Relaxed structures: P41212 TeO2(100) on P63mc MgTe(10-10)

1 cell of TeO2(100) on 1 of MgTe(10-10), with [010] along [1-210]; the film is strained by −2.2% and −4.6% in the plane and +4.9% along its normal. The learned potential PET-MAD placed the film on the substrate, for up to three pairs of terminations. DFT then relaxed up to 6 Å on each side of the interface, with the rest of the substrate held and the rest of the film rigid, and the same atoms of each slab alone.

The interface (10 Mg, 32 O and 26 Te atoms), relaxed in r2SCAN+rVV10:
68
Lattice="4.5544 0 0 0 7.4361 0 0 0 51.84" pbc="T T F"
Te 4.552 4.424 6.73
Mg 0.001 6.939 7.59
Mg 2.276 3.749 8.153
Te 2.28 0.881 8.288
Te 2.277 4.636 10.857
Mg 2.276 7.42 10.949
Te 0 0.947 12.203
Mg 0 3.738 12.203
Mg 0 0.02 14.832
Te 0 4.665 14.832
Te 2.277 0.947 16.147
Mg 2.277 3.738 16.147
Mg 2.277 0.02 18.776
Te 2.277 4.665 18.776
Te 4.55 1.041 19.948
Mg 0.003 3.839 20.215
Mg 0.015 7.403 22.45
Te 0.168 4.632 22.925
Te 2.312 1.047 23.742
Mg 2.58 3.85 24.686
Te 0.681 6.778 25.66
O 2.045 5.472 25.822
O 3.483 3.401 26.449
O 1.189 0.694 26.885
O 4.329 6.014 27.337
Te 3.03 4.658 27.744
Te 2.854 1.04 28.016
O 1.872 2.522 28.641
O 4.413 4.167 29.149
O 2.272 7.066 29.136
O 4.102 1.401 29.732
Te 0.607 2.852 30.302
Te 0.732 6.607 30.466
O 1.878 5.179 30.972
O 1.383 0.591 31.54
O 3.653 3.273 31.72
O 4.128 6.158 32.244
Te 2.981 4.727 32.739
Te 2.843 1.003 33.023
O 1.682 2.428 33.509
O 2.18 6.991 34.051
O 4.444 4.306 34.216
O 3.959 1.436 34.769
Te 0.561 2.865 35.25
Te 0.707 6.587 35.515
O 1.855 5.151 36.001
O 1.383 0.591 36.549
O 3.653 3.273 36.729
O 4.128 6.158 37.253
Te 2.981 4.727 37.748
Te 2.843 1.003 38.032
O 1.682 2.428 38.518
O 2.18 6.991 39.06
O 4.444 4.306 39.225
O 3.93 1.473 39.822
Te 0.537 2.891 40.326
Te 0.697 6.596 40.5
O 1.879 5.206 41.045
O 1.464 0.561 41.515
O 3.696 3.396 41.771
O 4.143 6.19 42.294
Te 2.927 4.825 42.82
Te 2.821 0.816 43.09
O 1.389 2.179 43.484
O 2.149 6.811 43.996
O 4.382 4.319 44.414
O 3.602 1.595 44.997
Te 0.529 2.733 45.102

The strained slab of P41212 TeO2(100) alone (32 O and 16 Te atoms), relaxed in r2SCAN+rVV10:
48
Lattice="4.5544 0 0 0 7.4361 0 0 0 33.6" pbc="T T F"
Te 0.776 6.466 7.103
O 2.263 5.355 7.217
O 1.438 0.612 7.795
O 3.689 3.116 8.221
O 4.466 5.904 8.712
Te 3.048 4.56 9.128
Te 2.906 1.13 9.393
O 1.684 2.471 9.918
O 2.163 7.122 10.424
O 4.391 4.293 10.69
O 3.961 1.513 11.15
Te 0.587 2.891 11.708
Te 0.753 6.63 11.866
O 1.899 5.208 12.368
O 1.4 0.608 12.958
O 3.67 3.29 13.137
O 4.144 6.175 13.662
Te 2.998 4.744 14.157
Te 2.86 1.02 14.441
O 1.699 2.445 14.927
O 2.197 7.008 15.469
O 4.461 4.323 15.633
O 3.976 1.453 16.186
Te 0.578 2.882 16.667
Te 0.724 6.604 16.932
O 1.872 5.168 17.419
O 1.4 0.608 17.967
O 3.67 3.29 18.146
O 4.144 6.175 18.671
Te 2.998 4.744 19.166
Te 2.86 1.02 19.45
O 1.699 2.445 19.936
O 2.197 7.008 20.478
O 4.461 4.323 20.642
O 3.947 1.49 21.239
Te 0.554 2.908 21.744
Te 0.714 6.613 21.918
O 1.896 5.223 22.463
O 1.481 0.578 22.932
O 3.713 3.413 23.189
O 4.16 6.207 23.712
Te 2.944 4.841 24.238
Te 2.838 0.833 24.507
O 1.405 2.196 24.902
O 2.166 6.828 25.414
O 4.399 4.336 25.832
O 3.618 1.612 26.415
Te 0.546 2.75 26.52
